Relaxed structures from a DFT study of interstitial H near the interface of amorphous SiO2 on amorphous InGaZnO4

They can include metastable forms and reference structures, such as a clean host or a free molecule. Learned potentials proposed many of the starting structures, and made any amorphous part.

A periodic cell (Ga20HIn20O150Si35Zn20, charge -1), relaxed in r2SCAN:
246
Lattice="11 0 0 0 11 0 0 0 26.3236" pbc="T T T"
Si 9.306 10.06 0.103
O 7.625 9.972 0.175
O 9.774 0.529 0.426
O 6.768 1.916 0.413
Zn 0.497 5.778 0.53
O 1.591 7.491 0.517
Zn 8.89 2.154 0.601
O 4.649 3.726 0.581
Ga 6.303 0.18 0.725
O 2.127 2.523 0.735
O 2.242 10.476 0.832
In 5.379 5.833 0.932
O 9.603 5.989 0.96
O 6.784 7.361 1.041
O 9.971 9.002 1.169
H 4.427 8.011 1.929
Zn 3.027 3.856 1.98
In 8.658 7.468 1.987
Ga 0.742 8.654 1.974
In 1.918 0.981 2.212
O 9.103 3.225 2.19
O 1.106 4.785 2.201
O 6.092 10.85 2.503
O 4.311 5.37 2.687
Zn 4.796 9.314 2.708
Ga 10.735 3.668 2.882
O 10.642 7.392 3.09
O 0.674 10.33 3.107
O 6.012 2.831 3.206
O 2.139 8.212 3.154
O 0.529 2.095 3.386
O 3.189 2.436 3.414
Zn 7.867 2.488 3.438
O 3.547 10.742 3.37
Zn 3.678 7.081 3.614
O 8.082 8.535 3.716
Ga 5.581 4.513 3.795
O 7.043 5.639 3.92
Zn 0.857 6.035 3.861
Zn 7.425 10.303 3.884
In 5.018 1.158 4.009
O 8.567 0.852 4.221
Ga 2.167 9.794 4.172
O 5.108 8.213 4.445
O 10.388 4.572 4.514
In 10.643 0.648 4.638
O 2.463 6.159 4.937
In 9.878 8.192 4.855
Zn 6.797 7.39 4.95
Ga 2.546 2.194 5.154
O 6.209 10.915 5.317
O 1.726 0.56 5.407
In 8.435 4.939 5.382
O 4.791 4.569 5.46
O 7.307 3.176 5.617
O 2.628 9.06 5.78
O 10.499 9.881 5.763
O 4.238 1.855 5.915
O 8.57 6.943 5.93
Zn 5.028 9.323 6.035
O 0.193 7.046 6.12
In 7.913 1.232 6.346
O 10.103 1.89 6.303
O 1.892 3.557 6.267
Zn 10.895 3.675 6.303
Ga 3.175 4.995 6.262
Ga 1.923 7.519 6.485
Ga 5.672 3.531 6.753
O 6.237 7.952 7.032
O 9.478 4.776 7.314
In 2.008 10.5 7.277
O 3.002 6.375 7.459
Ga 10.015 6.639 7.527
O 6.143 1.848 7.624
O 4.273 10.159 7.617
O 8.156 10.551 7.567
Ga 4.52 0.983 7.659
O 6.609 4.922 7.701
Zn 10.04 9.867 7.654
O 4.029 3.904 7.907
Ga 7.537 8.85 7.941
O 2.767 1.266 8.246
O 1.584 8.635 8.227
Zn 10.377 1.688 8.316
O 9.245 8.153 8.313
Ga 2.417 3.047 8.442
Zn 5.71 6.614 8.413
O 0.327 0.026 8.468
O 8.508 2.229 8.47
Ga 7.992 4.033 8.605
O 0.586 3.261 8.754
O 0.36 6.178 8.809
Ga 6.862 1.456 9.407
In 2.3 6.966 9.401
O 4.368 7.629 9.514
O 5.071 0.714 9.713
Ga 10.792 4.678 9.662
O 6.859 9.068 9.659
In 4.781 9.614 9.749
Zn 4.863 4.1 9.83
O 6.647 3.291 9.941
O 8.959 4.896 9.951
Zn 0.946 9.626 9.965
O 3.151 3.046 10.251
O 6.293 6.095 10.451
O 3.491 5.561 10.591
O 2.864 10.116 10.751
O 7.706 0.695 10.874
In 3.165 1.127 10.944
In 8.396 9.623 10.912
O 10.347 10.31 10.858
O 1.411 7.999 11.112
Ga 7.941 5.842 11.232
O 0.553 4.967 11.331
Ga 4.783 6.732 11.323
O 9.789 2.52 11.42
Zn 2.383 4.267 11.535
O 8.984 7.293 11.674
Ga 10.595 0.894 11.799
In 7.755 2.674 11.799
O 1.291 1.598 11.952
O 4.774 8.493 12.056
In 0.157 6.899 12.347
O 5.733 2.512 12.369
Zn 10.598 3.827 12.614
O 7.628 4.646 12.605
In 2.707 8.935 12.717
O 7.595 9.468 12.837
O 3.619 1.105 13.04
O 4.58 5.713 13.089
O 9.943 0.062 13.391
O 2.198 6.862 13.41
Si 5.117 1.529 13.538
O 2.464 4.161 13.47
Ga 5.772 9.191 13.525
O 10.252 5.492 13.645
Zn 8.53 7.89 13.556
O 5.942 0.127 13.653
Zn 7.923 0.219 13.669
O 10.426 8.393 13.689
O 1.387 10.173 13.762
In 5.964 4.208 13.895
Si 3.126 5.617 13.903
In 1.915 2.01 13.975
O 8.229 2.102 14.008
Si 10.848 9.893 14.127
O 10.875 2.683 14.151
O 6.655 7.745 14.404
O 4.09 9.206 14.508
O 5.095 2.52 14.79
Si 9.477 2.542 14.972
Si 9.772 5.445 15.186
O 8.668 6.64 15.41
O 9.102 4.021 15.54
O 6.371 5.283 15.54
O 3.432 5.637 15.495
Si 7.014 6.716 15.62
O 10.372 10.028 15.69
O 2.112 1.997 15.961
O 0.053 5.682 16.128
Si 4.066 9.68 16.072
O 9.725 1.544 16.217
O 5.384 10.593 16.267
O 2.749 10.496 16.503
O 7.902 10.755 16.467
Si 9.507 0 16.641
Si 3.602 5.11 17.02
O 6.67 7.388 17.048
Si 2.479 0.985 17.128
O 4.402 3.732 17.077
O 4.239 8.449 17.092
Si 6.518 0.18 17.232
O 6.325 1.78 17.388
O 2.102 4.945 17.637
Si 0.585 5.503 17.63
Si 4.972 2.511 17.938
Si 5.276 7.49 17.874
O 3.799 1.398 17.996
O 4.465 6.104 17.974
O 1.283 0.91 18.215
O 9.937 10.736 18.168
O 0.559 6.989 18.283
O 10.594 4.531 18.473
O 6.466 10.527 18.713
Si 10.93 0.685 19.035
O 10.086 2.047 19.259
O 5.749 8.069 19.321
O 5.362 3.058 19.421
O 2.601 8.107 19.587
Si 10.342 3.556 19.739
Si 1.162 7.371 19.719
Si 5.877 9.599 19.89
O 4.349 9.958 20.315
O 3.118 3.964 20.415
O 0.272 0.013 20.455
O 0.175 8.379 20.509
O 1.368 6.011 20.555
O 0.65 3.504 20.673
Si 4.699 3.819 20.667
O 9.1 4.072 20.661
O 5.247 5.336 20.852
Si 3.339 8.821 20.851
Si 1.782 4.551 21.083
O 6.746 9.78 21.228
Si 0.616 9.713 21.335
O 4.054 7.65 21.725
O 2.192 9.582 21.698
O 4.95 2.984 22.027
Si 5.016 6.391 22.058
Si 8.817 3.952 22.253
O 6.489 6.942 22.372
O 7.522 3.037 22.528
O 1.929 4.688 22.676
O 10.849 9.807 22.73
O 8.905 8.049 22.797
Si 6.779 10.355 22.765
O 6.084 0.814 22.866
O 8.565 5.418 22.939
Si 6.101 2.414 23.004
O 10.144 3.396 22.985
O 8.362 10.617 23.067
Si 7.867 6.878 23.173
O 4.365 5.559 23.313
Si 9.44 9.468 23.402
O 6.151 9.32 23.802
Si 2.905 5.089 23.891
O 5.768 2.861 24.526
Si 10.572 3.444 24.556
O 2.32 6.405 24.652
O 0.744 2.36 24.802
O 2.948 3.752 24.822
O 7.601 6.908 24.773
O 9.68 9.4 24.989
O 3.005 0.969 25.105
O 10.92 4.939 25.115
O 2.862 9.122 25.073
O 9.146 3.179 25.325
Si 2.244 2.396 25.44
In 8.692 5.28 25.634
In 6.209 8.443 25.633
Si 2.768 7.599 25.675
Si 3.22 10.519 25.877
O 4.351 7.214 26.002
Si 5.956 3.213 26.099
O 4.844 10.37 26.235
O 6.861 4.563 26.295

A periodic cell (Ga20HIn20O150Si35Zn20, charge +1), relaxed in r2SCAN:
246
Lattice="11 0 0 0 11 0 0 0 26.3236" pbc="T T T"
O 6.901 4.518 0.042
Si 9.355 10.053 0.043
O 9.764 0.525 0.431
Ga 6.289 0.105 0.517
O 6.681 1.862 0.486
Zn 0.483 5.734 0.548
O 1.571 7.441 0.539
Zn 8.863 2.129 0.636
O 4.642 3.769 0.577
O 2.193 2.476 0.708
O 2.081 10.389 0.782
In 5.464 5.809 0.98
O 9.578 5.949 0.984
O 6.727 7.506 1.15
O 10.008 9.019 1.142
In 8.753 7.505 1.943
Ga 0.921 8.722 1.882
Zn 3.003 3.864 1.962
H 6.693 9.361 1.954
In 1.861 0.988 2.156
O 9.019 3.192 2.221
O 1.06 4.71 2.193
O 6.26 10.202 2.226
O 4.305 5.381 2.68
Zn 4.519 9.277 2.73
Ga 10.67 3.612 2.871
O 2.662 8.439 2.865
O 10.904 7.476 3.074
O 0.741 10.262 3.115
O 5.968 2.795 3.179
O 3.559 10.925 3.222
O 0.432 2.006 3.317
O 3.104 2.542 3.474
Zn 7.836 2.483 3.531
O 8.164 8.552 3.665
Ga 5.55 4.489 3.799
Zn 3.623 6.934 3.753
O 7.019 5.599 3.878
Zn 0.771 5.907 3.893
In 4.908 1.28 4.098
Zn 7.404 10.259 4.061
O 5.107 8.123 4.242
Ga 2.247 9.889 4.157
O 8.519 0.817 4.311
O 10.343 4.535 4.5
In 10.636 0.608 4.656
In 9.944 8.185 4.817
O 2.376 6.12 4.941
Zn 6.809 7.381 4.865
O 5.937 10.8 5.136
Ga 2.496 2.252 5.206
O 1.79 0.549 5.363
In 8.387 4.958 5.391
O 4.762 4.588 5.458
O 7.286 3.16 5.567
O 2.686 9.011 5.691
O 10.679 9.829 5.747
O 8.552 6.976 5.843
O 4.21 1.947 5.978
Zn 4.91 9.236 5.972
O 0.173 7 6.109
O 10.175 1.879 6.321
O 1.843 3.598 6.299
Ga 3.154 5 6.303
Zn 10.864 3.704 6.358
In 8.027 1.35 6.451
Ga 1.877 7.543 6.51
Ga 5.612 3.516 6.768
O 6.174 7.933 6.931
O 8.178 10.429 7.208
O 9.44 4.793 7.29
In 1.99 10.493 7.261
O 3.026 6.425 7.435
Ga 10.01 6.632 7.539
O 6.144 1.812 7.608
O 6.6 4.915 7.646
Zn 10.038 9.821 7.607
O 4.222 10.153 7.59
Ga 4.49 0.969 7.7
Ga 7.495 8.836 7.839
O 3.999 3.935 7.919
O 2.715 1.284 8.202
O 1.549 8.621 8.154
O 9.196 8.136 8.269
Zn 10.405 1.682 8.396
Zn 5.649 6.61 8.365
O 8.513 2.235 8.455
Ga 2.399 3.056 8.483
O 0.298 10.989 8.453
Ga 7.957 4.047 8.619
O 0.56 3.273 8.771
O 0.367 6.158 8.785
Ga 6.775 1.488 9.443
In 2.285 6.985 9.402
O 4.351 7.641 9.49
O 6.85 9.182 9.543
O 5.003 0.737 9.689
Ga 10.773 4.69 9.69
In 4.753 9.62 9.758
O 6.622 3.318 9.919
Zn 4.838 4.134 9.878
O 8.938 4.933 9.925
Zn 0.912 9.664 9.999
O 3.136 3.051 10.262
O 6.267 6.112 10.418
O 3.469 5.576 10.581
O 2.83 10.131 10.73
O 7.666 0.712 10.842
O 10.298 10.361 10.842
In 8.355 9.634 10.908
In 3.124 1.137 10.99
O 1.377 8.017 11.083
Ga 7.914 5.864 11.223
O 0.531 4.992 11.342
Ga 4.768 6.745 11.326
O 9.762 2.545 11.406
Zn 2.359 4.287 11.541
O 8.946 7.327 11.649
Ga 10.562 0.92 11.829
In 7.735 2.661 11.837
O 1.26 1.627 11.959
O 4.764 8.525 12.022
O 5.697 2.514 12.333
In 0.14 6.925 12.36
Zn 10.555 3.857 12.624
O 7.597 4.655 12.579
In 2.695 8.947 12.731
O 7.572 9.493 12.828
O 3.593 1.118 13.058
O 4.565 5.739 13.071
O 9.911 0.074 13.401
O 2.186 6.883 13.393
Si 5.101 1.549 13.53
O 2.449 4.186 13.463
Ga 5.754 9.209 13.525
O 10.211 5.524 13.642
Zn 8.506 7.907 13.552
O 5.923 0.146 13.651
O 10.398 8.412 13.682
O 1.36 10.187 13.73
Zn 7.9 0.209 13.761
In 5.952 4.238 13.902
Si 3.115 5.638 13.901
In 1.891 2.053 13.986
O 8.205 2.114 14.006
O 10.843 2.699 14.141
Si 10.829 9.908 14.13
O 6.639 7.757 14.384
O 4.075 9.212 14.498
O 5.096 2.55 14.772
Si 9.451 2.564 14.977
Si 9.747 5.47 15.193
O 8.65 6.671 15.42
O 9.069 4.044 15.529
O 6.357 5.312 15.54
O 3.433 5.643 15.486
Si 6.994 6.747 15.622
O 10.373 10.047 15.693
O 2.132 2.059 15.956
O 0.038 5.68 16.123
Si 4.046 9.696 16.067
O 9.706 1.561 16.213
O 5.382 10.584 16.26
O 7.895 10.761 16.442
O 2.737 10.54 16.461
Si 9.499 0.015 16.643
Si 3.6 5.108 17.014
O 6.63 7.434 17.034
Si 2.475 1.022 17.111
O 4.425 3.743 17.081
O 4.193 8.47 17.096
Si 6.511 0.175 17.229
O 6.32 1.775 17.384
O 2.097 4.918 17.616
Si 0.589 5.499 17.621
Si 4.974 2.513 17.941
Si 5.239 7.511 17.87
O 3.792 1.409 17.994
O 4.441 6.119 17.968
O 1.257 0.953 18.167
O 9.918 10.764 18.172
O 0.601 6.99 18.26
O 10.593 4.551 18.487
O 6.465 10.523 18.713
Si 10.929 0.713 19.02
O 10.082 2.067 19.281
O 5.721 8.075 19.322
O 5.364 3.042 19.434
O 2.629 8.106 19.597
Si 1.185 7.376 19.7
Si 10.345 3.576 19.752
Si 5.873 9.6 19.893
O 0.328 0.032 20.42
O 3.126 3.967 20.434
O 4.357 9.964 20.357
O 0.184 8.391 20.466
O 1.379 6.026 20.558
O 0.649 3.525 20.695
Si 4.706 3.809 20.675
O 9.108 4.095 20.691
O 5.265 5.324 20.866
Si 3.349 8.814 20.871
Si 1.79 4.568 21.086
O 6.751 9.763 21.238
Si 0.627 9.72 21.292
O 2.187 9.558 21.716
O 4.067 7.639 21.75
O 4.956 2.987 22.051
Si 5.03 6.38 22.064
Si 8.826 3.918 22.27
O 6.507 6.925 22.402
O 7.535 2.998 22.537
O 1.947 4.715 22.685
O 10.809 9.834 22.657
O 8.929 7.995 22.848
Si 6.739 10.325 22.773
O 6.071 0.796 22.895
Si 6.107 2.396 23.01
O 10.149 3.352 23.005
O 8.562 5.36 23.034
Si 7.879 6.836 23.201
O 8.309 10.545 23.152
O 4.405 5.549 23.345
Si 9.457 9.444 23.39
O 6.027 9.318 23.802
Si 2.957 5.017 23.891
O 5.808 2.841 24.553
Si 10.563 3.383 24.572
O 0.734 2.306 24.829
O 2.996 3.632 24.755
O 2.401 6.266 24.782
O 7.586 6.87 24.814
O 9.809 9.395 24.962
O 2.96 0.872 25.086
O 2.831 9.02 25.066
O 10.905 4.88 25.151
O 9.135 3.118 25.345
Si 2.252 2.328 25.405
In 8.716 5.221 25.614
In 6.205 8.368 25.567
Si 2.775 7.524 25.73
Si 3.123 10.432 25.855
Si 5.943 3.199 26.122
O 4.339 7.268 26.229
O 7.656 9.956 26.313
O 4.727 10.298 26.318

A periodic cell (Ga20HIn20O150Si35Zn20, net moment 1 μB), relaxed in r2SCAN:
246
Lattice="11 0 0 0 11 0 0 0 26.3236" pbc="T T T"
O 6.825 4.589 0.009
O 4.775 10.318 0.015
Si 9.326 10.042 0.113
O 7.624 9.875 0.186
O 6.736 1.892 0.372
O 9.683 0.53 0.47
O 4.61 3.689 0.549
Zn 0.574 5.714 0.514
O 1.634 7.45 0.468
Zn 8.846 2.165 0.648
Ga 6.335 0.149 0.736
O 2.126 2.498 0.745
In 5.232 5.765 0.844
O 2.123 10.402 0.803
O 9.687 5.919 0.969
O 10.167 9.048 1.122
O 5.897 7.812 1.396
Ga 1.073 8.785 1.841
Zn 2.978 3.86 2.029
H 6.701 7.832 1.951
In 9.098 7.495 2.076
In 1.943 0.995 2.229
O 9.054 3.251 2.211
O 1.105 4.744 2.211
O 6.141 10.8 2.495
Zn 4.733 9.286 2.641
O 4.308 5.377 2.676
O 2.756 8.425 2.818
Ga 10.711 3.626 2.87
O 0.021 7.52 3.125
O 0.815 10.258 3.148
O 6.04 2.838 3.163
O 0.469 2.025 3.316
O 3.602 10.877 3.27
O 3.176 2.497 3.445
Zn 7.897 2.486 3.527
O 8.234 8.558 3.719
Ga 5.599 4.509 3.779
Zn 3.726 6.986 3.774
Zn 0.841 5.913 3.939
Zn 7.472 10.298 3.887
In 5.087 1.177 3.996
O 7.043 5.637 3.958
Ga 2.34 9.824 4.14
O 8.625 0.828 4.267
O 5.184 8.21 4.296
O 10.398 4.545 4.508
In 10.713 0.622 4.681
O 2.466 6.141 4.949
Zn 6.884 7.407 4.923
In 10.016 8.223 4.894
Ga 2.629 2.221 5.198
O 6.215 10.884 5.291
O 1.836 0.566 5.377
O 4.8 4.569 5.444
In 8.432 4.942 5.412
O 7.339 3.134 5.581
O 2.706 9.005 5.707
O 10.699 9.871 5.84
O 4.334 1.897 5.916
O 8.649 6.961 5.905
Zn 5.079 9.312 5.983
O 0.249 6.989 6.123
O 10.174 1.865 6.332
O 1.914 3.569 6.277
Zn 10.918 3.662 6.337
Ga 3.209 4.986 6.301
In 7.976 1.227 6.382
Ga 1.952 7.53 6.529
Ga 5.674 3.486 6.726
O 6.256 7.926 6.966
In 2.02 10.488 7.239
O 9.497 4.761 7.306
O 3.078 6.394 7.459
Ga 10.043 6.617 7.527
O 8.22 10.481 7.479
O 6.183 1.813 7.628
O 6.636 4.894 7.65
O 4.283 10.138 7.579
Ga 4.551 0.956 7.669
Zn 10.085 9.834 7.707
O 4.049 3.904 7.908
Ga 7.56 8.812 7.907
O 2.786 1.27 8.178
O 1.613 8.619 8.177
O 9.264 8.118 8.319
Zn 10.412 1.668 8.36
Zn 5.681 6.591 8.366
O 0.378 0.009 8.498
O 8.535 2.207 8.466
Ga 2.439 3.036 8.458
Ga 7.997 4.013 8.606
O 0.604 3.254 8.76
O 0.399 6.15 8.792
Ga 6.858 1.45 9.423
In 2.31 6.965 9.411
O 4.378 7.623 9.505
O 6.868 9.076 9.61
O 5.062 0.705 9.697
Ga 10.802 4.669 9.668
In 4.786 9.604 9.741
Zn 4.879 4.108 9.847
O 6.66 3.286 9.931
O 8.966 4.905 9.93
Zn 0.965 9.657 9.992
O 3.168 3.033 10.254
O 6.278 6.068 10.427
O 3.488 5.556 10.586
O 2.87 10.115 10.747
O 10.33 10.318 10.848
O 7.699 0.682 10.874
In 8.387 9.6 10.913
In 3.172 1.122 10.975
O 1.399 8.008 11.094
Ga 7.933 5.837 11.215
O 0.552 4.971 11.334
Ga 4.785 6.727 11.323
O 9.782 2.524 11.409
Zn 2.381 4.26 11.532
O 8.962 7.298 11.661
Ga 10.582 0.896 11.801
In 7.749 2.661 11.815
O 1.284 1.594 11.95
O 4.767 8.49 12.051
In 0.145 6.908 12.344
O 5.715 2.502 12.351
Zn 10.583 3.836 12.612
O 7.614 4.644 12.59
In 2.699 8.933 12.729
O 7.579 9.46 12.832
O 3.608 1.104 13.06
O 4.569 5.715 13.084
O 9.929 0.063 13.389
O 2.185 6.863 13.391
Si 5.113 1.531 13.539
O 2.455 4.161 13.463
Ga 5.754 9.194 13.532
O 10.226 5.503 13.634
Zn 8.51 7.883 13.557
O 5.933 0.125 13.651
Zn 7.912 0.205 13.677
O 10.406 8.395 13.684
O 1.368 10.169 13.76
In 5.958 4.215 13.893
Si 3.112 5.619 13.896
In 1.896 2.016 13.979
O 8.213 2.098 13.994
O 10.855 2.687 14.143
Si 10.829 9.893 14.13
O 6.628 7.751 14.407
O 4.062 9.218 14.51
O 5.106 2.526 14.786
Si 9.456 2.547 14.962
Si 9.745 5.452 15.175
O 8.642 6.648 15.403
O 9.072 4.026 15.52
O 6.348 5.29 15.54
O 3.404 5.649 15.489
Si 6.987 6.724 15.624
O 10.345 10.032 15.69
O 2.103 2.018 15.959
O 0.025 5.681 16.119
Si 4.03 9.697 16.077
O 9.7 1.551 16.208
O 5.35 10.61 16.26
O 2.716 10.516 16.521
O 7.874 10.762 16.461
Si 9.479 0.009 16.638
Si 3.569 5.113 17.012
Si 2.447 1.012 17.139
O 4.379 3.74 17.061
O 6.637 7.394 17.051
O 4.209 8.465 17.095
Si 6.487 0.188 17.225
O 6.298 1.787 17.388
O 2.069 4.933 17.628
Si 0.556 5.501 17.62
Si 4.948 2.526 17.931
Si 5.24 7.495 17.872
O 3.767 1.42 18.012
O 4.425 6.111 17.969
O 1.231 0.973 18.212
O 9.904 10.767 18.17
O 0.551 6.988 18.27
O 10.55 4.548 18.473
O 6.426 10.529 18.704
Si 10.882 0.73 19.038
O 10.008 2.076 19.292
O 5.711 8.07 19.324
O 5.353 3.094 19.405
O 2.586 8.085 19.605
Si 1.133 7.372 19.711
Si 10.302 3.588 19.75
Si 5.842 9.602 19.881
O 4.32 9.957 20.334
O 0.247 0.043 20.448
O 3.114 4.035 20.382
O 0.14 8.401 20.467
O 0.644 3.488 20.633
Si 4.691 3.861 20.643
O 1.302 6.022 20.579
O 9.117 4.178 20.721
O 5.263 5.369 20.859
Si 3.308 8.818 20.864
Si 1.754 4.553 21.05
O 6.725 9.785 21.215
Si 0.578 9.725 21.305
O 2.147 9.579 21.696
O 4.029 7.658 21.757
O 4.921 3.019 22.007
Si 4.98 6.39 22.08
Si 8.802 3.991 22.3
O 7.503 3.068 22.499
O 6.434 6.927 22.501
O 1.885 4.616 22.651
O 10.787 9.793 22.69
Si 6.733 10.385 22.736
O 6.064 0.855 22.83
O 8.843 8.024 22.903
Si 6.08 2.451 22.971
O 10.122 3.394 23.009
O 8.507 5.404 23.134
O 8.308 10.606 23.091
O 4.312 5.522 23.301
Si 7.798 6.881 23.316
Si 9.405 9.473 23.41
O 6.034 9.39 23.774
Si 2.85 5.044 23.851
O 5.77 2.908 24.5
Si 10.559 3.404 24.575
O 2.252 6.387 24.566
O 0.716 2.301 24.822
O 2.9 3.735 24.824
O 7.509 6.957 24.936
O 2.845 9.108 25.025
O 9.705 9.438 24.985
O 2.989 0.939 25.139
O 10.943 4.887 25.133
O 9.129 3.161 25.352
Si 2.218 2.372 25.45
Si 2.734 7.566 25.57
In 6.076 8.521 25.586
In 8.702 5.247 25.663
O 4.307 7.179 25.903
Si 3.165 10.481 25.877
Si 5.939 3.202 26.082

A periodic cell (Ga20HIn20O150Si35Zn20, net moment 1 μB), relaxed in r2SCAN:
246
Lattice="11 0 0 0 11 0 0 0 26.3236" pbc="T T T"
O 6.895 4.529 0.031
Si 9.357 10.053 0.039
O 9.782 0.528 0.395
Ga 6.297 0.115 0.528
O 6.696 1.872 0.479
O 1.568 7.458 0.525
Zn 8.874 2.125 0.634
O 4.64 3.763 0.573
Zn 0.493 5.743 0.551
O 2.182 2.492 0.701
O 2.099 10.413 0.777
In 5.459 5.822 0.99
O 9.593 5.956 0.993
O 6.732 7.52 1.145
O 10.001 9.024 1.147
Ga 0.912 8.722 1.894
H 6.689 9.346 1.948
Zn 3.004 3.875 1.965
In 8.752 7.5 1.968
In 1.875 1 2.161
O 9.025 3.204 2.206
O 1.068 4.721 2.19
O 6.268 10.195 2.223
O 4.294 5.384 2.683
Zn 4.519 9.274 2.726
Ga 10.675 3.621 2.865
O 2.652 8.442 2.862
O 10.903 7.483 3.082
O 0.742 10.27 3.113
O 5.974 2.813 3.171
O 3.568 10.926 3.226
O 0.434 2.014 3.313
O 3.108 2.544 3.469
Zn 7.84 2.489 3.517
O 8.162 8.549 3.695
Ga 5.556 4.506 3.797
Zn 3.623 6.941 3.751
O 7.024 5.621 3.884
Zn 0.778 5.913 3.892
In 4.923 1.287 4.095
Zn 7.405 10.265 4.057
O 5.103 8.133 4.244
Ga 2.249 9.894 4.155
O 8.524 0.825 4.3
O 10.353 4.541 4.499
In 10.637 0.612 4.653
In 9.949 8.195 4.835
O 2.378 6.13 4.949
Zn 6.809 7.389 4.882
Ga 2.5 2.261 5.201
O 5.954 10.817 5.153
O 1.792 0.559 5.361
In 8.397 4.963 5.386
O 4.766 4.598 5.46
O 7.281 3.167 5.575
O 2.686 9.02 5.695
O 10.696 9.839 5.765
O 8.569 6.978 5.886
O 4.211 1.952 5.978
Zn 4.913 9.249 5.964
O 0.179 7.006 6.124
O 10.172 1.881 6.322
O 1.848 3.599 6.311
Zn 10.865 3.705 6.347
Ga 3.157 5.005 6.303
In 8.017 1.343 6.439
Ga 1.886 7.547 6.513
Ga 5.619 3.519 6.762
O 6.17 7.933 6.925
O 8.178 10.436 7.231
O 9.442 4.786 7.304
In 1.981 10.501 7.253
O 3.036 6.428 7.441
Ga 9.995 6.64 7.538
O 6.144 1.813 7.614
Zn 10.035 9.831 7.617
O 4.223 10.156 7.591
Ga 4.491 0.973 7.692
O 6.594 4.915 7.664
Ga 7.497 8.829 7.832
O 4.004 3.937 7.924
O 2.721 1.282 8.217
O 1.566 8.628 8.169
Zn 5.633 6.605 8.347
O 9.197 8.146 8.302
Zn 10.405 1.687 8.385
O 8.51 2.227 8.46
Ga 2.402 3.058 8.479
O 0.301 10.995 8.466
Ga 7.965 4.044 8.613
O 0.566 3.269 8.785
O 0.359 6.17 8.796
Ga 6.789 1.478 9.438
In 2.286 6.978 9.403
O 4.356 7.634 9.497
O 6.842 9.172 9.537
O 5.012 0.735 9.697
Ga 10.775 4.691 9.685
In 4.75 9.619 9.736
O 6.629 3.31 9.927
Zn 4.847 4.136 9.863
O 8.94 4.911 9.942
Zn 0.924 9.655 9.986
O 3.144 3.052 10.266
O 6.272 6.103 10.432
O 3.47 5.576 10.591
O 2.838 10.124 10.739
O 7.677 0.706 10.851
In 8.366 9.616 10.871
O 10.311 10.336 10.854
In 3.138 1.133 10.977
O 1.385 8.012 11.093
Ga 7.918 5.857 11.226
O 0.534 4.985 11.344
Ga 4.772 6.743 11.322
O 9.772 2.531 11.415
Zn 2.363 4.282 11.54
O 8.96 7.313 11.652
Ga 10.573 0.904 11.817
In 7.743 2.674 11.816
O 1.27 1.611 11.961
O 4.765 8.513 12.035
O 5.713 2.514 12.348
In 0.141 6.916 12.355
Zn 10.566 3.846 12.622
O 7.608 4.654 12.593
In 2.698 8.94 12.722
O 7.571 9.482 12.797
O 3.605 1.115 13.057
O 4.569 5.732 13.082
O 9.926 0.069 13.403
O 2.187 6.876 13.404
Si 5.111 1.543 13.535
O 2.453 4.178 13.467
Zn 8.511 7.911 13.539
Ga 5.761 9.206 13.517
O 10.218 5.512 13.644
O 5.933 0.139 13.654
Zn 7.912 0.215 13.675
O 10.402 8.403 13.689
O 1.37 10.174 13.748
In 5.956 4.231 13.899
Si 3.117 5.632 13.903
In 1.899 2.042 13.979
O 8.214 2.106 14.001
Si 10.836 9.899 14.133
O 10.854 2.695 14.15
O 6.663 7.769 14.396
O 4.086 9.209 14.503
O 5.104 2.541 14.782
Si 9.457 2.551 14.973
Si 9.753 5.455 15.192
O 8.662 6.656 15.434
O 9.075 4.03 15.533
O 6.356 5.315 15.537
O 3.431 5.639 15.492
Si 7.008 6.743 15.624
O 10.377 10.036 15.697
O 2.146 2.051 15.951
O 0.049 5.663 16.121
Si 4.058 9.694 16.066
O 9.708 1.551 16.214
O 5.386 10.592 16.266
O 2.747 10.533 16.472
O 7.902 10.746 16.474
Si 9.504 0.005 16.645
Si 3.606 5.107 17.017
O 6.644 7.423 17.042
Si 2.488 1.019 17.108
O 4.433 3.745 17.087
O 4.209 8.47 17.098
Si 6.517 0.176 17.236
O 6.333 1.777 17.39
O 2.106 4.916 17.626
Si 0.596 5.493 17.618
Si 4.984 2.513 17.942
Si 5.252 7.508 17.871
O 3.803 1.408 17.994
O 4.447 6.119 17.971
O 1.272 0.957 18.169
O 9.939 10.754 18.172
O 0.6 6.987 18.253
O 10.6 4.545 18.485
O 6.456 10.53 18.722
Si 10.944 0.708 19.018
O 10.094 2.06 19.279
O 5.73 8.074 19.325
O 5.371 3.039 19.437
O 2.628 8.105 19.591
Si 1.183 7.375 19.693
Si 10.353 3.57 19.75
Si 5.875 9.599 19.898
O 0.345 0.03 20.418
O 3.132 3.974 20.429
O 4.357 9.957 20.362
O 1.375 6.024 20.549
O 0.183 8.391 20.458
O 0.658 3.523 20.692
Si 4.711 3.807 20.677
O 9.11 4.083 20.68
O 5.277 5.319 20.867
Si 3.35 8.805 20.87
Si 1.795 4.57 21.082
O 6.758 9.768 21.235
Si 0.63 9.715 21.292
O 4.066 7.626 21.741
O 2.188 9.544 21.717
O 4.952 2.981 22.051
Si 5.038 6.377 22.065
Si 8.825 3.921 22.262
O 6.51 6.93 22.396
O 7.531 3.004 22.526
O 1.953 4.726 22.678
O 10.81 9.834 22.653
O 8.93 8.001 22.832
Si 6.746 10.326 22.773
O 6.077 0.798 22.889
Si 6.108 2.398 23.012
O 10.147 3.357 22.997
O 8.565 5.369 22.998
O 8.317 10.55 23.147
Si 7.884 6.838 23.195
O 4.41 5.547 23.34
Si 9.459 9.442 23.391
O 6.036 9.312 23.789
Si 2.955 5.033 23.891
O 5.81 2.843 24.55
Si 10.564 3.396 24.566
O 0.739 2.321 24.81
O 2.992 3.652 24.754
O 2.399 6.298 24.755
O 7.599 6.871 24.805
O 9.812 9.381 24.959
O 2.965 0.893 25.073
O 10.908 4.894 25.138
O 2.833 9.043 25.056
O 9.139 3.127 25.34
Si 2.251 2.343 25.404
In 8.719 5.228 25.639
In 6.209 8.377 25.57
Si 2.774 7.546 25.722
Si 3.133 10.454 25.849
Si 5.945 3.204 26.124
O 4.335 7.279 26.217
O 7.662 9.973 26.296
O 4.74 10.319 26.294
